Relaxed structures from a DFT study of an adlayer of SiH on Si-terminated Mo3Si(110)

They can include metastable forms and reference structures, such as a clean host or a free molecule. Learned potentials proposed many of the starting structures, and made any amorphous part.

A slab (H18Mo48Si42), relaxed in rev-vdW-DF2 with the first 32 atoms held:
108
Lattice="11.9807 0 0 -3.9936 11.2955 0 0 0 25" pbc="T T F"
Si 5.99 0 6
Si 9.984 1.412 6
Si 1.997 2.824 6
Si 5.99 4.236 6
Si -1.997 5.648 6
Si 1.997 7.06 6
Si 5.99 8.472 6
Si -1.997 9.884 6
Mo 0.499 0.706 6.865
Mo 3.494 0.706 6.865
Mo -0.499 3.53 6.865
Mo 8.486 3.53 6.865
Mo 4.493 6.354 6.865
Mo 7.488 6.354 6.865
Mo 0.499 9.178 6.865
Mo 3.494 9.178 6.865
Mo 7.987 0.706 7.729
Mo 5.99 2.118 7.729
Mo 3.994 3.53 7.729
Mo 1.997 4.942 7.729
Mo 0 6.354 7.729
Mo -1.997 7.766 7.729
Mo 7.987 9.178 7.729
Mo 5.99 10.589 7.729
Mo 1.498 2.118 8.594
Mo 10.483 2.118 8.594
Mo 6.489 4.942 8.594
Mo 9.485 4.942 8.594
Mo 2.496 7.766 8.594
Mo 5.491 7.766 8.594
Mo -1.498 10.589 8.594
Mo 1.498 10.589 8.594
Si 11.97 0.008 9.435
Si 3.99 1.432 9.425
Si -0.023 4.22 9.438
Si 3.991 5.635 9.447
Si 8 7.053 9.445
Si -0.012 8.451 9.417
Si 3.995 9.894 9.414
Si 7.995 2.837 9.451
Mo 9.405 0.652 10.345
Mo 6.539 0.796 10.296
Mo 5.452 3.449 10.334
Mo 2.498 3.601 10.346
Mo 1.355 6.259 10.317
Mo -2.521 9.09 10.348
Mo 6.523 9.28 10.316
Mo -1.4 6.383 10.374
Mo 3.985 7.77 11.046
Mo 1.97 9.171 11.044
Mo -0.04 10.588 11.046
Mo 1.981 0.719 11.085
Mo 0.018 2.13 11.114
Mo 10 3.475 11.116
Mo 6.019 6.394 11.15
Mo 7.999 4.921 11.175
Mo 3.539 5.112 12.2
Mo 8.424 7.731 12.179
Mo 4.305 10.449 12.225
Mo 7.633 10.741 12.244
Mo 4.402 1.924 12.278
Mo 7.507 2.202 12.473
Si 2.02 7.126 12.512
Si 1.891 11.206 12.541
Si 5.844 4.178 12.635
Mo 0.425 4.852 12.625
Mo -0.364 7.97 12.594
Si 9.992 1.3 12.712
Si -1.998 5.772 12.712
Si 6.052 8.566 12.654
Si -1.871 10.032 12.742
Si 2.106 2.792 12.759
Si 8.143 4.492 13.642
Si 5.043 6.522 13.632
Si 7.596 0.201 14.348
Si -2.194 7.814 14.324
Si 4.302 8.881 14.28
Si 7.905 9.238 14.29
Si 5.852 2.203 14.37
Si -1.291 4.211 14.44
Si 2.563 5.394 14.403
Si 9.096 2.524 14.529
Si 0.372 6.51 14.513
Si 11.766 0.598 14.569
Si 3.535 1.251 14.59
Si 0.636 2.795 14.56
Si 0.558 9.076 14.711
H 5.875 6.187 14.837
H 7.632 5.151 14.886
Si -2.176 10.802 15.083
Si 2.466 7.756 15.278
Si 1.431 11.211 15.402
H 7.084 8.939 15.511
H 8.458 0.403 15.569
H 5.911 3.123 15.56
H 5.012 9.221 15.571
H 10.83 0.419 15.739
H 2.734 4.681 15.717
H -2.234 7.175 15.68
H 3.379 2.201 15.754
H -1.429 4.787 15.821
H 1.133 3.194 15.922
H -0.11 6.407 15.927
H 8.691 2.529 15.977
H -0.288 8.905 15.96
H -1.804 10.48 16.512
H 2.822 7.577 16.731
H 1.671 11.063 16.884

A slab (H18Mo48Si42), relaxed in rev-vdW-DF2 with the first 32 atoms held:
108
Lattice="11.9807 0 0 -3.9936 11.2955 0 0 0 25" pbc="T T F"
Si 5.99 0 6
Si 9.984 1.412 6
Si 1.997 2.824 6
Si 5.99 4.236 6
Si -1.997 5.648 6
Si 1.997 7.06 6
Si 5.99 8.472 6
Si -1.997 9.884 6
Mo 0.499 0.706 6.865
Mo 3.494 0.706 6.865
Mo -0.499 3.53 6.865
Mo 8.486 3.53 6.865
Mo 4.493 6.354 6.865
Mo 7.488 6.354 6.865
Mo 0.499 9.178 6.865
Mo 3.494 9.178 6.865
Mo 7.987 0.706 7.729
Mo 5.99 2.118 7.729
Mo 3.994 3.53 7.729
Mo 1.997 4.942 7.729
Mo 0 6.354 7.729
Mo -1.997 7.766 7.729
Mo 7.987 9.178 7.729
Mo 5.99 10.589 7.729
Mo 1.498 2.118 8.594
Mo 10.483 2.118 8.594
Mo 6.489 4.942 8.594
Mo 9.485 4.942 8.594
Mo 2.496 7.766 8.594
Mo 5.491 7.766 8.594
Mo -1.498 10.589 8.594
Mo 1.498 10.589 8.594
Si 11.966 0.004 9.439
Si 4.001 1.431 9.437
Si 7.985 2.836 9.445
Si -0.009 4.227 9.432
Si 4.006 5.624 9.441
Si 7.981 7.055 9.438
Si -0.015 8.454 9.417
Si 4.004 9.901 9.424
Mo 6.526 0.824 10.336
Mo 1.423 6.261 10.283
Mo -1.445 6.415 10.346
Mo -2.549 9.117 10.327
Mo 6.532 9.258 10.328
Mo 9.425 0.65 10.363
Mo 5.451 3.44 10.376
Mo 2.541 3.565 10.353
Mo 1.978 9.178 11.028
Mo 1.99 0.735 11.104
Mo 0.009 2.122 11.118
Mo 10.008 3.483 11.085
Mo 8.031 4.928 11.148
Mo 3.962 7.749 11.057
Mo -0.027 10.607 11.054
Mo 6.007 6.367 11.178
Mo 0.438 4.826 12.241
Mo 3.478 5.113 12.235
Mo 8.447 7.704 12.168
Mo 4.328 10.433 12.216
Mo -0.439 8.009 12.306
Mo 7.629 10.696 12.283
Mo 7.594 2.195 12.406
Mo 4.396 1.906 12.52
Si 1.914 7.139 12.535
Si 1.916 11.16 12.565
Si 5.945 4.191 12.672
Si -1.88 5.746 12.712
Si 6.048 8.545 12.662
Si -1.906 10.02 12.692
Si 10.056 1.285 12.761
Si 1.926 2.68 12.87
Si 5.048 6.524 13.6
Si 8.179 4.541 13.651
Si 4.066 3.794 14.213
Si 1.93 5.369 14.303
Si -2.015 7.787 14.26
Si 4.251 8.792 14.305
Si 7.943 9.083 14.283
Si 7.73 0.131 14.373
Si 6.078 1.945 14.418
Si 9.449 2.766 14.473
Si -0.646 4.232 14.504
Si 0.56 8.693 14.573
Si 11.759 0.352 14.68
Si 3.618 0.834 14.698
H 7.688 5.243 14.882
H 5.783 6.15 14.858
Si 0.823 2.455 15.012
Si -2.181 10.504 15.23
Si 2.439 7.493 15.258
Si 1.511 10.826 15.297
H 1.937 4.351 15.453
H 7.164 8.712 15.513
H 8.502 0.32 15.646
H -2.06 7.063 15.573
H 5.018 9.126 15.564
H 6.195 2.724 15.697
H 4.311 4.004 15.667
H -0.839 5.102 15.721
H 10.767 0.105 15.786
H 3.451 1.715 15.917
H 9.031 2.425 15.876
H -0.275 8.676 15.852
H 1.372 2.363 16.413
H 2.771 7.543 16.729
H -1.843 10.171 16.666
H 1.819 10.589 16.757

A slab (H18Mo48Si42), relaxed in rev-vdW-DF2 with the first 32 atoms held:
108
Lattice="11.9807 0 0 -3.9936 11.2955 0 0 0 25" pbc="T T F"
Si 5.99 0 6
Si 9.984 1.412 6
Si 1.997 2.824 6
Si 5.99 4.236 6
Si -1.997 5.648 6
Si 1.997 7.06 6
Si 5.99 8.472 6
Si -1.997 9.884 6
Mo 0.499 0.706 6.865
Mo 3.494 0.706 6.865
Mo -0.499 3.53 6.865
Mo 8.486 3.53 6.865
Mo 4.493 6.354 6.865
Mo 7.488 6.354 6.865
Mo 0.499 9.178 6.865
Mo 3.494 9.178 6.865
Mo 7.987 0.706 7.729
Mo 5.99 2.118 7.729
Mo 3.994 3.53 7.729
Mo 1.997 4.942 7.729
Mo 0 6.354 7.729
Mo -1.997 7.766 7.729
Mo 7.987 9.178 7.729
Mo 5.99 10.589 7.729
Mo 1.498 2.118 8.594
Mo 10.483 2.118 8.594
Mo 6.489 4.942 8.594
Mo 9.485 4.942 8.594
Mo 2.496 7.766 8.594
Mo 5.491 7.766 8.594
Mo -1.498 10.589 8.594
Mo 1.498 10.589 8.594
Si 0.002 0.009 9.427
Si 3.995 1.429 9.444
Si -0.013 4.207 9.414
Si 4.004 5.645 9.436
Si 7.985 7.053 9.437
Si 0.011 8.456 9.433
Si 3.965 9.883 9.438
Si 7.971 2.826 9.468
Mo 9.433 0.661 10.303
Mo 2.517 3.628 10.334
Mo 1.39 6.198 10.299
Mo -1.42 6.373 10.32
Mo -2.524 9.099 10.328
Mo 6.53 9.281 10.282
Mo 6.507 0.774 10.376
Mo 5.448 3.446 10.353
Mo 1.981 0.74 11.081
Mo -0.01 2.134 11.093
Mo 10.009 3.489 11.092
Mo 5.997 6.369 11.145
Mo 3.957 7.747 11.061
Mo -0.051 10.596 11.078
Mo 8.033 4.951 11.195
Mo 1.927 9.152 11.167
Mo 8.406 7.712 12.146
Mo 4.415 10.441 12.128
Mo 7.633 10.739 12.245
Mo 4.382 1.905 12.393
Mo 7.606 2.269 12.444
Mo 3.595 5.074 12.39
Mo -0.545 7.905 12.365
Si 1.97 7.019 12.494
Si 5.957 4.201 12.618
Si 6.072 8.563 12.583
Si 10.045 1.317 12.706
Si 1.991 2.797 12.665
Si -1.988 5.716 12.709
Si -1.924 10.04 12.699
Si 1.978 11.183 12.702
Mo 0.502 4.852 12.918
Si 5.096 6.617 13.626
Si 8.18 4.497 13.707
Si 0.884 9.304 13.824
Si 7.861 0.22 14.183
Si 4.373 8.896 14.226
Si 5.952 1.689 14.274
Si 4.184 3.637 14.286
Si -2.228 7.898 14.27
Si 7.796 9.192 14.258
Si 2.933 1.327 14.412
Si 9.255 2.556 14.543
Si 2.395 5.561 14.55
Si 0.254 6.829 14.486
Si 11.728 0.553 14.593
Si -1.291 4.388 14.606
Si 0.683 2.768 14.657
H 5.922 6.253 14.831
H 0.153 10.248 14.782
H 7.615 5.135 14.939
Si 2.396 8.001 15.126
Si -2.248 10.561 15.077
H 7.057 8.826 15.507
H 5.079 9.267 15.506
H 4.92 3.875 15.569
H -2.321 7.21 15.602
H 8.072 0.175 15.663
H 10.745 0.312 15.713
H 5.845 1.698 15.766
H 3.401 1.847 15.776
H 2.527 5.004 15.949
H -0.142 6.845 15.936
H 8.769 2.348 15.952
H -1.443 4.937 15.997
H 1.102 3.139 16.058
H -1.618 10.249 16.419
H 2.375 8.193 16.62

A slab (H19Mo48Si43), relaxed in rev-vdW-DF2 with the first 32 atoms held:
110
Lattice="11.9807 0 0 -3.9936 11.2955 0 0 0 25" pbc="T T F"
Si 5.99 0 6
Si 9.984 1.412 6
Si 1.997 2.824 6
Si 5.99 4.236 6
Si -1.997 5.648 6
Si 1.997 7.06 6
Si 5.99 8.472 6
Si -1.997 9.884 6
Mo 0.499 0.706 6.865
Mo 3.494 0.706 6.865
Mo -0.499 3.53 6.865
Mo 8.486 3.53 6.865
Mo 4.493 6.354 6.865
Mo 7.488 6.354 6.865
Mo 0.499 9.178 6.865
Mo 3.494 9.178 6.865
Mo 7.987 0.706 7.729
Mo 5.99 2.118 7.729
Mo 3.994 3.53 7.729
Mo 1.997 4.942 7.729
Mo 0 6.354 7.729
Mo -1.997 7.766 7.729
Mo 7.987 9.178 7.729
Mo 5.99 10.589 7.729
Mo 1.498 2.118 8.594
Mo 10.483 2.118 8.594
Mo 6.489 4.942 8.594
Mo 9.485 4.942 8.594
Mo 2.496 7.766 8.594
Mo 5.491 7.766 8.594
Mo -1.498 10.589 8.594
Mo 1.498 10.589 8.594
Si 11.977 0.007 9.432
Si 3.994 1.436 9.434
Si -0.019 4.218 9.428
Si -0.011 8.45 9.412
Si 3.992 9.899 9.414
Si 7.994 2.844 9.459
Si 3.999 5.632 9.451
Si 7.987 7.042 9.453
Mo 9.417 0.653 10.325
Mo 6.515 0.816 10.311
Mo 1.372 6.243 10.327
Mo -2.524 9.084 10.329
Mo 6.533 9.271 10.298
Mo 5.446 3.444 10.367
Mo 2.511 3.607 10.372
Mo -1.4 6.383 10.371
Mo 3.972 7.763 11.038
Mo 1.963 9.173 11.025
Mo -0.039 10.593 11.046
Mo 1.986 0.735 11.077
Mo 0.007 2.132 11.094
Mo 10.004 3.49 11.113
Mo 8.015 4.932 11.18
Mo 6.004 6.379 11.185
Mo 8.433 7.74 12.203
Mo 4.337 10.44 12.189
Mo 3.525 5.128 12.309
Mo 7.632 10.752 12.25
Mo 7.583 2.178 12.427
Mo 4.397 1.853 12.468
Si 1.99 7.164 12.514
Si 1.928 11.16 12.546
Mo -0.42 8.011 12.568
Si 6.043 8.579 12.603
Si 10.033 1.306 12.703
Si 2.045 2.735 12.749
Si 5.962 4.195 12.664
Mo 0.416 4.878 12.656
Si -1.99 5.78 12.722
Si -1.935 10.036 12.652
Si 5.08 6.598 13.629
Si 8.205 4.505 13.672
Si 4.208 3.713 14.205
Si 7.746 0.117 14.328
Si 4.278 8.839 14.257
Si 7.736 9.202 14.252
Si 6.082 2.031 14.399
Si 2.328 5.518 14.435
Si -2.189 8.079 14.385
Si 9.148 2.52 14.517
Si -1.216 4.17 14.478
Si 0.2 6.603 14.502
Si -0.145 0.511 14.6
Si 0.683 2.738 14.622
Si 0.588 9.126 14.614
Si 3.561 0.843 14.665
H 5.878 6.198 14.842
H 7.652 5.121 14.923
Si 2.404 7.787 15.277
Si -2.237 10.552 15.271
Si 1.607 11.121 15.445
H 8.606 0.334 15.545
H 7.044 8.909 15.549
H 4.985 9.201 15.545
H 10.824 0.407 15.716
H 6.28 2.816 15.664
H 4.265 3.899 15.677
H -2.266 7.297 15.667
H 3.263 1.76 15.836
H 2.305 4.858 15.782
H -1.381 4.736 15.862
H -0.24 6.495 15.926
H -0.279 9.042 15.871
H 8.739 2.474 15.962
H 1.282 3.084 15.956
H 2.706 7.679 16.751
H -2.007 10.344 16.752
H 1.88 10.897 16.912

A slab (H19Mo48Si43), relaxed in rev-vdW-DF2 with the first 32 atoms held:
110
Lattice="11.9807 0 0 -3.9936 11.2955 0 0 0 25" pbc="T T F"
Si 5.99 0 6
Si 9.984 1.412 6
Si 1.997 2.824 6
Si 5.99 4.236 6
Si -1.997 5.648 6
Si 1.997 7.06 6
Si 5.99 8.472 6
Si -1.997 9.884 6
Mo 0.499 0.706 6.865
Mo 3.494 0.706 6.865
Mo -0.499 3.53 6.865
Mo 8.486 3.53 6.865
Mo 4.493 6.354 6.865
Mo 7.488 6.354 6.865
Mo 0.499 9.178 6.865
Mo 3.494 9.178 6.865
Mo 7.987 0.706 7.729
Mo 5.99 2.118 7.729
Mo 3.994 3.53 7.729
Mo 1.997 4.942 7.729
Mo 0 6.354 7.729
Mo -1.997 7.766 7.729
Mo 7.987 9.178 7.729
Mo 5.99 10.589 7.729
Mo 1.498 2.118 8.594
Mo 10.483 2.118 8.594
Mo 6.489 4.942 8.594
Mo 9.485 4.942 8.594
Mo 2.496 7.766 8.594
Mo 5.491 7.766 8.594
Mo -1.498 10.589 8.594
Mo 1.498 10.589 8.594
Si 3.992 1.415 9.43
Si 7.997 2.828 9.442
Si -0.013 4.228 9.419
Si 3.999 5.649 9.445
Si -0.017 8.456 9.426
Si 3.984 9.873 9.415
Si 11.968 0.011 9.451
Si 7.992 7.05 9.454
Mo 9.396 0.6 10.328
Mo 6.572 0.754 10.318
Mo 5.467 3.423 10.313
Mo 2.512 3.604 10.31
Mo 1.362 6.266 10.305
Mo 6.501 9.298 10.347
Mo -1.407 6.387 10.377
Mo -2.556 9.103 10.351
Mo 1.987 0.707 11.095
Mo 0.049 2.153 11.101
Mo 9.998 3.525 11.054
Mo 3.993 7.793 11.065
Mo 1.977 9.18 11.064
Mo -0.042 10.575 11.06
Mo 7.974 4.919 11.187
Mo 6.003 6.384 11.154
Mo 3.55 5.114 12.163
Mo 8.421 7.729 12.197
Mo 4.381 1.914 12.259
Si 10.009 1.491 12.517
Si 2.019 7.103 12.502
Mo -0.362 7.921 12.535
Mo 4.356 10.432 12.464
Mo 7.581 10.803 12.466
Mo 7.518 2.155 12.57
Si 5.846 4.141 12.615
Mo 0.402 4.823 12.614
Si 1.881 11.182 12.579
Si 2.111 2.852 12.69
Si 9.948 5.702 12.7
Si 6.063 8.507 12.682
Si -1.87 9.994 12.74
Si 8.151 4.354 13.667
Si 5.064 6.469 13.652
Si -2.183 7.612 14.296
Si 4.201 8.658 14.303
Si 5.736 2.227 14.395
Si -1.394 4.099 14.428
Si 2.602 5.413 14.363
Si 8.013 9.152 14.401
Si 5.931 11.172 14.436
Si 7.379 0.275 14.456
Si 3.397 1.306 14.526
Si 0.354 6.449 14.496
Si 0.278 0.811 14.574
Si 0.721 3.057 14.574
Si 9.128 2.25 14.652
Si 0.44 9.029 14.668
H 5.908 6.059 14.825
H 7.663 5.008 14.922
Si -2.056 10.609 15.111
Si 2.313 7.721 15.346
Si 1.152 11.218 15.358
H 7.158 8.678 15.541
H 5.796 3.152 15.58
H 4.872 8.888 15.64
H 3.186 2.231 15.7
H 2.864 4.732 15.679
H -2.249 6.995 15.658
H -1.48 4.716 15.796
H 5.935 10.51 15.772
H 7.834 0.169 15.897
H 11.466 0.743 15.878
H -0.159 6.285 15.892
H -0.414 8.789 15.907
H 1.117 3.477 15.96
H 8.634 2.514 16.059
H -1.678 10.515 16.57
H 2.614 7.507 16.806
H 1.369 11.057 16.845

A slab (H19Mo48Si43), relaxed in rev-vdW-DF2 with the first 32 atoms held:
110
Lattice="11.9807 0 0 -3.9936 11.2955 0 0 0 25" pbc="T T F"
Si 5.99 0 6
Si 9.984 1.412 6
Si 1.997 2.824 6
Si 5.99 4.236 6
Si -1.997 5.648 6
Si 1.997 7.06 6
Si 5.99 8.472 6
Si -1.997 9.884 6
Mo 0.499 0.706 6.865
Mo 3.494 0.706 6.865
Mo -0.499 3.53 6.865
Mo 8.486 3.53 6.865
Mo 4.493 6.354 6.865
Mo 7.488 6.354 6.865
Mo 0.499 9.178 6.865
Mo 3.494 9.178 6.865
Mo 7.987 0.706 7.729
Mo 5.99 2.118 7.729
Mo 3.994 3.53 7.729
Mo 1.997 4.942 7.729
Mo 0 6.354 7.729
Mo -1.997 7.766 7.729
Mo 7.987 9.178 7.729
Mo 5.99 10.589 7.729
Mo 1.498 2.118 8.594
Mo 10.483 2.118 8.594
Mo 6.489 4.942 8.594
Mo 9.485 4.942 8.594
Mo 2.496 7.766 8.594
Mo 5.491 7.766 8.594
Mo -1.498 10.589 8.594
Mo 1.498 10.589 8.594
Si 3.997 1.414 9.427
Si 0.005 4.221 9.438
Si 3.998 5.641 9.441
Si 7.974 7.046 9.439
Si -0.009 8.467 9.428
Si 3.98 9.888 9.422
Si -0.002 0.018 9.457
Si 7.985 2.83 9.457
Mo 9.443 0.579 10.31
Mo 6.523 0.796 10.328
Mo 2.548 3.581 10.323
Mo 1.395 6.293 10.324
Mo -1.421 6.411 10.343
Mo -2.56 9.114 10.318
Mo 6.507 9.283 10.328
Mo 5.42 3.414 10.353
Mo 3.969 7.779 11.037
Mo 2.035 0.683 11.078
Mo 10.011 3.533 11.054
Mo 8.007 4.943 11.131
Mo 1.988 9.178 11.089
Mo 0.013 10.594 11.068
Mo 0.037 2.107 11.217
Mo 5.961 6.348 11.165
Mo 8.413 7.683 12.104
Mo 7.658 2.245 12.308
Mo 3.496 5.135 12.263
Mo 0.352 4.808 12.364
Mo 4.338 10.376 12.428
Si 9.951 1.387 12.523
Mo -0.378 7.91 12.507
Si 6.009 4.197 12.626
Si 2.055 7.141 12.598
Si 6.022 8.482 12.618
Si -1.882 9.924 12.633
Si 2.016 11.196 12.6
Mo 4.499 1.931 12.738
Si 2.058 2.867 12.663
Si -2 5.746 12.685
Mo 7.512 10.692 12.655
Si 8.323 4.366 13.623
Si 5.136 6.477 13.643
Si 0.422 1.46 13.707
Si -1.209 3.903 14.192
Si 2.008 4.868 14.245
Si 4.429 3.919 14.295
Si -2.212 7.737 14.285
Si 4.158 8.55 14.287
Si 0.327 6.497 14.43
Si 7.738 8.823 14.355
Si 2.699 1.462 14.529
Si 6.409 2.021 14.452
Si 9.096 2.21 14.601
Si 5.914 11.217 14.572
Si 4.724 0.164 14.706
Si 0.27 9.155 14.669
Si -2.684 10.693 14.688
Si 3.46 11.2 14.706
H 6.025 6.15 14.815
H 7.754 5.001 14.857
H -0.104 2.136 14.965
Si 2.136 7.822 15.293
H -2.264 6.901 15.53
H -0.987 4.296 15.639
H 7.016 8.455 15.614
H 4.899 8.809 15.582
H 6.38 2.832 15.712
H 1.952 4.36 15.655
H -0.365 6.23 15.728
H 4.482 4.155 15.766
H 2.627 2.122 15.879
H -0.629 9.014 15.896
H 6.236 10.683 15.945
H 8.688 2.621 15.995
H 3.324 10.442 16.009
H -3.082 10.89 16.137
H 4.802 0.545 16.174
H 2.526 7.446 16.704

A slab (H19Mo48Si43), relaxed in rev-vdW-DF2 with the first 32 atoms held:
110
Lattice="11.9807 0 0 -3.9936 11.2955 0 0 0 25" pbc="T T F"
Si 5.99 0 6
Si 9.984 1.412 6
Si 1.997 2.824 6
Si 5.99 4.236 6
Si -1.997 5.648 6
Si 1.997 7.06 6
Si 5.99 8.472 6
Si -1.997 9.884 6
Mo 0.499 0.706 6.865
Mo 3.494 0.706 6.865
Mo -0.499 3.53 6.865
Mo 8.486 3.53 6.865
Mo 4.493 6.354 6.865
Mo 7.488 6.354 6.865
Mo 0.499 9.178 6.865
Mo 3.494 9.178 6.865
Mo 7.987 0.706 7.729
Mo 5.99 2.118 7.729
Mo 3.994 3.53 7.729
Mo 1.997 4.942 7.729
Mo 0 6.354 7.729
Mo -1.997 7.766 7.729
Mo 7.987 9.178 7.729
Mo 5.99 10.589 7.729
Mo 1.498 2.118 8.594
Mo 10.483 2.118 8.594
Mo 6.489 4.942 8.594
Mo 9.485 4.942 8.594
Mo 2.496 7.766 8.594
Mo 5.491 7.766 8.594
Mo -1.498 10.589 8.594
Mo 1.498 10.589 8.594
Si 11.972 0 9.43
Si 3.996 1.424 9.438
Si -0.001 4.232 9.437
Si -0.008 8.454 9.432
Si 3.987 9.892 9.418
Si 7.986 2.844 9.452
Si 4.007 5.646 9.453
Si 7.982 7.043 9.457
Mo 9.395 0.627 10.325
Mo 6.533 0.816 10.332
Mo 2.548 3.584 10.331
Mo 1.411 6.282 10.307
Mo -2.532 9.115 10.332
Mo 6.515 9.287 10.321
Mo 5.449 3.432 10.367
Mo -1.426 6.4 10.363
Mo 1.992 0.711 11.089
Mo 0 2.105 11.066
Mo 9.991 3.494 11.065
Mo 3.984 7.799 11.053
Mo 1.976 9.202 11.053
Mo -0.037 10.591 11.057
Mo 8.002 4.926 11.204
Mo 5.987 6.367 11.169
Mo 3.519 5.137 12.25
Mo 8.414 7.752 12.155
Mo 7.668 10.774 12.347
Mo 7.608 2.166 12.426
Mo 0.419 4.761 12.359
Mo 4.321 10.401 12.437
Mo 4.29 1.943 12.526
Si 2.033 7.172 12.545
Mo -0.369 7.93 12.474
Si 10.018 1.372 12.616
Si 6.049 8.523 12.648
Si 1.872 11.226 12.557
Si 1.928 2.768 12.682
Si 5.994 4.187 12.66
Si -1.97 5.628 12.696
Si -1.844 9.986 12.739
Si 5.079 6.564 13.636
Si 8.246 4.422 13.729
Si 4.292 3.896 14.235
Si -2.263 7.441 14.23
Si 6.022 10.758 14.211
Si -0.139 3.233 14.308
Si 2.139 5.284 14.309
Si -0.071 6.198 14.324
Si 4.039 8.613 14.309
Si 6.075 2.178 14.373
Si 8.061 9.159 14.351
Si 7.42 0.142 14.493
Si 0.286 0.909 14.463
Si 9.53 2.677 14.512
Si 3.514 1.019 14.733
Si 0.395 8.868 14.729
H 5.917 6.137 14.813
H 7.645 5.121 14.912
Si -2.175 10.601 15.201
Si 2.17 7.47 15.346
H 2.116 4.341 15.484
H 7.181 8.626 15.456
Si 1.296 10.973 15.479
H 4.682 8.965 15.645
H 11.37 0.853 15.696
H 6.248 2.755 15.748
H 0.159 3.611 15.747
H 4.374 4.142 15.701
H -0.561 5.858 15.695
H -2.412 7.127 15.686
H 5.954 10.608 15.681
H 8.152 0.33 15.796
H 3.135 1.92 15.893
H 9.142 2.219 15.888
H -0.586 8.747 15.887
H -1.904 10.479 16.685
H 2.568 7.266 16.789
H 1.543 10.797 16.961

A slab (H20Mo48Si44), relaxed in rev-vdW-DF2 with the first 32 atoms held:
112
Lattice="11.9807 0 0 -3.9936 11.2955 0 0 0 25" pbc="T T F"
Si 5.99 0 6
Si 9.984 1.412 6
Si 1.997 2.824 6
Si 5.99 4.236 6
Si -1.997 5.648 6
Si 1.997 7.06 6
Si 5.99 8.472 6
Si -1.997 9.884 6
Mo 0.499 0.706 6.865
Mo 3.494 0.706 6.865
Mo -0.499 3.53 6.865
Mo 8.486 3.53 6.865
Mo 4.493 6.354 6.865
Mo 7.488 6.354 6.865
Mo 0.499 9.178 6.865
Mo 3.494 9.178 6.865
Mo 7.987 0.706 7.729
Mo 5.99 2.118 7.729
Mo 3.994 3.53 7.729
Mo 1.997 4.942 7.729
Mo 0 6.354 7.729
Mo -1.997 7.766 7.729
Mo 7.987 9.178 7.729
Mo 5.99 10.589 7.729
Mo 1.498 2.118 8.594
Mo 10.483 2.118 8.594
Mo 6.489 4.942 8.594
Mo 9.485 4.942 8.594
Mo 2.496 7.766 8.594
Mo 5.491 7.766 8.594
Mo -1.498 10.589 8.594
Mo 1.498 10.589 8.594
Si 11.975 0.002 9.448
Si 3.993 1.397 9.427
Si 7.995 2.821 9.443
Si 4.005 5.631 9.402
Si 7.985 7.053 9.418
Si -0.013 8.486 9.428
Si 4.002 9.88 9.429
Si -0.006 4.235 9.459
Mo 9.401 0.614 10.336
Mo 5.46 3.4 10.303
Mo 2.574 3.592 10.331
Mo 1.468 6.288 10.295
Mo -1.455 6.449 10.296
Mo -2.619 9.09 10.33
Mo 6.541 0.78 10.371
Mo 6.599 9.217 10.361
Mo 2.001 0.716 11.088
Mo 0.037 2.123 11.108
Mo 8.003 4.944 11.08
Mo 6.001 6.351 11.059
Mo 3.998 7.763 11.068
Mo 2.003 9.154 11.06
Mo 0.028 10.6 11.101
Mo 9.98 3.54 11.158
Mo 3.673 5.123 12.156
Mo -0.41 7.957 12.241
Mo 0.527 4.818 12.306
Mo 4.327 10.291 12.293
Mo 4.314 1.992 12.382
Mo 7.604 10.71 12.534
Si 10.001 1.388 12.565
Mo 7.539 2.124 12.554
Si 6.047 4.241 12.554
Si -1.842 5.803 12.637
Si -1.966 9.936 12.565
Si 1.985 2.873 12.689
Si 1.937 6.991 12.665
Si 5.917 8.4 12.665
Si 1.969 11.203 12.712
Mo 8.249 7.501 12.818
Si -1.325 3.766 13.627
Si 5.72 1.807 14.34
Si 4 3.919 14.286
Si 3.832 6.736 14.297
Si 3.119 9.188 14.299
Si 5.822 10.382 14.3
Si 2.87 1.082 14.364
Si -1.668 7.938 14.371
Si 0.786 8.775 14.423
Si 0.477 0.818 14.528
Si 8.679 5.601 14.511
Si 8.396 9.389 14.532
Si 7.657 3.554 14.607
Si 8.63 1.079 14.692
Si 6.311 6.911 14.653
Si 0.759 4.947 14.971
Si -0.98 10.159 15.222
Si 10.706 2.166 15.343
H 2.903 3.597 15.251
Si 5.827 4.698 15.498
H 0.765 7.812 15.583
H 5.866 9.696 15.628
H 5.649 1.257 15.729
H 3.2 1.646 15.739
H 0.831 3.59 15.654
H -0.461 5.518 15.657
H -1.512 7.266 15.696
H 3.465 9.609 15.72
H 7.759 0.664 15.848
H 0.605 0.068 15.865
H 8.228 2.94 15.896
H 6.434 7.665 15.948
H 8.975 5.874 15.963
H 8.015 9.214 15.967
Si 2.555 6.004 16.173
H -1.202 10.3 16.708
H 10.72 2.69 16.75
H 5.828 4.685 17.001
H 2.213 7.173 17.047
H 3.213 5.007 17.082
